Relaxed structures: Fm-3m Al(110) on C2/m GaTe(20-1)

13 cells of Al(110) on 3 of GaTe(20-1), with [2-21] along [1-12]; the film is strained by +2.9% and −3.4% in the plane and +0.7% along its normal. The learned potential PET-MAD placed the film on the substrate, for up to three pairs of terminations. DFT then relaxed up to 6 Å on each side of the interface, with the rest of the substrate held and the rest of the film rigid, and the same atoms of each slab alone.

The interface (Al117Ga54Te54), relaxed in r2SCAN+rVV10:
225
Lattice="-2.0356 11.8419 0 -12.2137 0 0 0 0 48" pbc="T T F"
Te -12.214 9.126 6.933
Te -8.143 9.126 6.933
Te -4.072 9.126 6.933
Te -12.218 0.956 7.657
Te -8.146 0.956 7.657
Te -4.075 0.956 7.657
Te -10.18 5.477 7.761
Te -6.109 5.477 7.761
Te -2.038 5.477 7.761
Ga -10.181 10.208 8.283
Ga -6.11 10.208 8.283
Ga -2.039 10.208 8.283
Ga -12.22 7.02 8.546
Ga -8.149 7.02 8.546
Ga -4.077 7.02 8.546
Ga -10.184 1.575 9.284
Ga -6.112 1.575 9.284
Ga -2.041 1.575 9.284
Ga -10.179 3.904 9.953
Ga -6.107 3.904 9.953
Ga -2.036 3.904 9.953
Ga -10.177 10.291 10.698
Ga -6.105 10.291 10.698
Ga -2.034 10.291 10.698
Ga -12.214 7.121 10.962
Ga -8.143 7.121 10.962
Ga -4.072 7.121 10.962
Te -12.214 11.836 11.466
Te -8.143 11.836 11.466
Te -4.071 11.836 11.466
Te -12.214 4.534 11.583
Te -8.143 4.534 11.583
Te -4.071 4.534 11.583
Te -10.178 8.198 12.317
Te -6.107 8.198 12.317
Te -2.036 8.198 12.317
Te -12.214 1.847 14.471
Te -8.143 1.847 14.471
Te -4.071 1.847 14.471
Te -10.178 5.511 15.204
Te -6.107 5.511 15.204
Te -2.036 5.511 15.204
Te -12.214 10.051 15.322
Te -8.143 10.051 15.322
Te -4.071 10.051 15.322
Ga -10.178 2.917 15.814
Ga -6.107 2.917 15.814
Ga -2.036 2.917 15.814
Ga -10.178 11.599 16.096
Ga -6.107 11.599 16.096
Ga -2.036 11.599 16.096
Ga -12.214 6.125 16.835
Ga -8.143 6.125 16.835
Ga -4.071 6.125 16.835
Ga -12.214 8.466 17.494
Ga -8.143 8.466 17.494
Ga -4.071 8.466 17.494
Ga -10.178 2.992 18.234
Ga -6.107 2.992 18.234
Ga -2.036 2.992 18.234
Ga -10.178 11.674 18.516
Ga -6.107 11.674 18.516
Ga -2.036 11.674 18.516
Te -12.214 4.541 19.008
Te -8.142 4.541 19.008
Te -4.071 4.541 19.008
Te -10.178 9.08 19.125
Te -6.107 9.08 19.125
Te -2.036 9.08 19.125
Te -10.178 0.902 19.859
Te -6.107 0.902 19.859
Te -2.036 0.902 19.859
Te -10.178 6.393 22.013
Te -6.107 6.393 22.013
Te -2.036 6.393 22.013
Te -12.214 10.057 22.746
Te -8.143 10.057 22.746
Te -4.071 10.057 22.746
Te -12.224 2.706 22.776
Te -8.145 2.704 22.779
Te -4.073 2.709 22.784
Ga -12.216 7.47 23.346
Ga -4.073 7.471 23.346
Ga -8.142 7.469 23.351
Ga -10.186 4.242 23.536
Ga -6.113 4.247 23.544
Ga -2.04 4.251 23.553
Ga -10.178 10.649 24.367
Ga -6.108 10.648 24.368
Ga -2.034 10.654 24.366
Ga -4.059 1.147 24.98
Ga -12.208 1.152 24.975
Ga -8.136 1.15 24.982
Ga -12.227 7.549 25.765
Ga -4.09 7.542 25.767
Ga -8.158 7.55 25.776
Ga -10.199 4.327 25.945
Ga -6.121 4.332 25.956
Ga -2.067 4.329 25.969
Te -10.172 1.747 26.619
Te -6.099 1.748 26.628
Te -2.025 1.738 26.621
Te -10.196 9.094 26.578
Te -6.117 9.103 26.58
Te -2.051 9.087 26.577
Te -12.232 5.409 27.326
Te -8.172 5.384 27.324
Te -4.096 5.406 27.34
Al -3.091 0.817 29.933
Al -7.003 1.745 29.919
Al -9.983 8.107 29.947
Al -1.681 9.012 29.911
Al -5.597 9.933 29.919
Al -9.511 10.855 29.944
Al -10.92 2.642 29.955
Al -2.609 3.541 29.997
Al -6.532 4.473 29.99
Al -10.452 5.381 29.964
Al -2.147 6.282 29.967
Al -6.071 7.2 29.984
Al -13.43 11.749 29.953
Al -9.199 0.83 31.274
Al -0.899 1.726 31.287
Al -4.816 2.642 31.284
Al -8.729 3.559 31.291
Al -12.638 4.463 31.316
Al -4.338 5.375 31.327
Al -8.262 6.293 31.322
Al -12.175 7.2 31.295
Al -3.871 8.11 31.275
Al -7.79 9.03 31.27
Al -11.704 9.93 31.264
Al -3.405 10.833 31.27
Al -7.321 11.759 31.272
Al -3.094 0.816 32.716
Al -7.009 1.736 32.715
Al -10.92 2.646 32.725
Al -2.619 3.547 32.74
Al -6.534 4.46 32.744
Al -10.449 5.377 32.743
Al -2.149 6.295 32.738
Al -6.067 7.208 32.733
Al -9.982 8.112 32.719
Al -1.681 9.02 32.712
Al -5.598 9.937 32.712
Al -9.513 10.849 32.711
Al -13.426 11.748 32.713
Al -9.199 0.822 34.096
Al -0.898 1.728 34.101
Al -4.815 2.639 34.106
Al -8.729 3.554 34.112
Al -12.642 4.468 34.117
Al -4.342 5.379 34.115
Al -8.257 6.29 34.114
Al -12.171 7.201 34.109
Al -3.872 8.113 34.103
Al -7.791 9.025 34.099
Al -11.705 9.935 34.095
Al -3.405 10.843 34.096
Al -7.321 11.754 34.097
Al -3.091 0.824 35.547
Al -7.006 1.735 35.547
Al -10.92 2.646 35.547
Al -2.621 3.557 35.547
Al -6.536 4.467 35.547
Al -10.451 5.378 35.547
Al -2.152 6.289 35.547
Al -6.066 7.2 35.547
Al -9.981 8.111 35.547
Al -1.682 9.022 35.547
Al -5.596 9.933 35.547
Al -9.511 10.844 35.547
Al -13.426 11.755 35.547
Al -9.199 0.823 36.991
Al -0.9 1.733 36.991
Al -4.815 2.644 36.991
Al -8.729 3.555 36.991
Al -12.644 4.466 36.991
Al -4.345 5.377 36.991
Al -8.26 6.288 36.991
Al -12.174 7.199 36.991
Al -3.875 8.11 36.991
Al -7.79 9.021 36.991
Al -11.705 9.932 36.991
Al -3.405 10.843 36.991
Al -7.32 11.754 36.991
Al -3.09 0.823 38.367
Al -7.004 1.734 38.367
Al -10.919 2.644 38.367
Al -2.62 3.555 38.367
Al -6.535 4.466 38.367
Al -10.449 5.377 38.367
Al -2.15 6.288 38.367
Al -6.065 7.199 38.367
Al -9.979 8.11 38.367
Al -1.68 9.021 38.367
Al -5.595 9.932 38.367
Al -9.51 10.843 38.367
Al -13.424 11.754 38.367
Al -9.196 0.817 39.844
Al -0.897 1.728 39.844
Al -4.811 2.639 39.844
Al -8.726 3.55 39.844
Al -12.641 4.461 39.844
Al -4.342 5.372 39.844
Al -8.256 6.283 39.844
Al -12.171 7.194 39.844
Al -3.872 8.105 39.844
Al -7.787 9.015 39.844
Al -11.701 9.927 39.844
Al -3.402 10.837 39.844
Al -7.317 11.748 39.844
Al -3.087 0.816 41.17
Al -7.002 1.726 41.17
Al -10.917 2.637 41.17
Al -2.618 3.548 41.17
Al -6.532 4.459 41.17
Al -10.447 5.37 41.17
Al -2.148 6.281 41.17
Al -6.062 7.192 41.17
Al -9.977 8.103 41.17
Al -1.678 9.014 41.17
Al -5.593 9.925 41.17
Al -9.507 10.836 41.17
Al -13.422 11.746 41.17

The strained slab of Fm-3m Al(110) alone (Al117), relaxed in r2SCAN+rVV10:
117
Lattice="-2.0356 11.8419 0 -12.2137 0 0 0 0 25.6" pbc="T T F"
Al -3.098 0.824 7.207
Al -7.013 1.735 7.207
Al -10.928 2.646 7.208
Al -2.629 3.557 7.207
Al -6.543 4.467 7.207
Al -10.458 5.378 7.207
Al -2.159 6.29 7.207
Al -6.073 7.2 7.207
Al -9.988 8.111 7.208
Al -1.689 9.022 7.208
Al -5.604 9.933 7.207
Al -9.518 10.844 7.208
Al -13.433 11.755 7.208
Al -9.205 0.824 8.548
Al -0.906 1.735 8.548
Al -4.821 2.646 8.548
Al -8.736 3.557 8.548
Al -12.65 4.468 8.548
Al -4.351 5.379 8.548
Al -8.266 6.29 8.548
Al -12.18 7.201 8.548
Al -3.881 8.112 8.548
Al -7.796 9.022 8.548
Al -11.711 9.933 8.548
Al -3.412 10.844 8.548
Al -7.326 11.755 8.548
Al -3.099 0.825 9.979
Al -7.014 1.736 9.979
Al -10.928 2.647 9.979
Al -2.629 3.558 9.979
Al -6.544 4.469 9.979
Al -10.458 5.38 9.979
Al -2.159 6.291 9.979
Al -6.074 7.202 9.979
Al -9.989 8.113 9.979
Al -1.69 9.024 9.979
Al -5.604 9.935 9.978
Al -9.519 10.845 9.979
Al -13.434 11.756 9.979
Al -9.206 0.827 11.356
Al -0.907 1.738 11.356
Al -4.822 2.648 11.356
Al -8.736 3.559 11.356
Al -12.651 4.47 11.356
Al -4.352 5.381 11.356
Al -8.267 6.292 11.356
Al -12.181 7.203 11.356
Al -3.882 8.114 11.356
Al -7.797 9.025 11.356
Al -11.711 9.936 11.356
Al -3.412 10.847 11.356
Al -7.327 11.758 11.356
Al -3.099 0.828 12.792
Al -7.014 1.739 12.792
Al -10.929 2.65 12.792
Al -2.63 3.561 12.792
Al -6.544 4.472 12.792
Al -10.459 5.383 12.792
Al -2.16 6.294 12.792
Al -6.075 7.204 12.792
Al -9.989 8.115 12.792
Al -1.69 9.026 12.792
Al -5.605 9.937 12.792
Al -9.52 10.848 12.792
Al -13.434 11.759 12.792
Al -9.207 0.827 14.236
Al -0.908 1.738 14.236
Al -4.823 2.648 14.236
Al -8.738 3.559 14.236
Al -12.652 4.47 14.236
Al -4.353 5.381 14.236
Al -8.268 6.292 14.236
Al -12.183 7.203 14.236
Al -3.884 8.114 14.236
Al -7.798 9.025 14.236
Al -11.713 9.936 14.236
Al -3.414 10.847 14.236
Al -7.328 11.758 14.236
Al -3.098 0.827 15.612
Al -7.013 1.738 15.612
Al -10.927 2.649 15.612
Al -2.628 3.559 15.612
Al -6.543 4.471 15.612
Al -10.458 5.381 15.612
Al -2.159 6.292 15.612
Al -6.073 7.203 15.612
Al -9.988 8.114 15.612
Al -1.689 9.025 15.612
Al -5.603 9.936 15.612
Al -9.518 10.847 15.612
Al -13.433 11.758 15.612
Al -9.204 0.822 17.089
Al -0.905 1.732 17.089
Al -4.82 2.643 17.089
Al -8.734 3.554 17.089
Al -12.649 4.465 17.089
Al -4.35 5.376 17.089
Al -8.265 6.287 17.089
Al -12.179 7.198 17.089
Al -3.88 8.109 17.089
Al -7.795 9.02 17.089
Al -11.71 9.931 17.089
Al -3.411 10.842 17.089
Al -7.325 11.752 17.089
Al -3.096 0.82 18.415
Al -7.01 1.731 18.415
Al -10.925 2.642 18.415
Al -2.626 3.553 18.415
Al -6.541 4.463 18.415
Al -10.455 5.374 18.415
Al -2.156 6.285 18.415
Al -6.071 7.196 18.415
Al -9.985 8.107 18.415
Al -1.686 9.018 18.415
Al -5.601 9.929 18.415
Al -9.516 10.84 18.415
Al -13.43 11.751 18.415
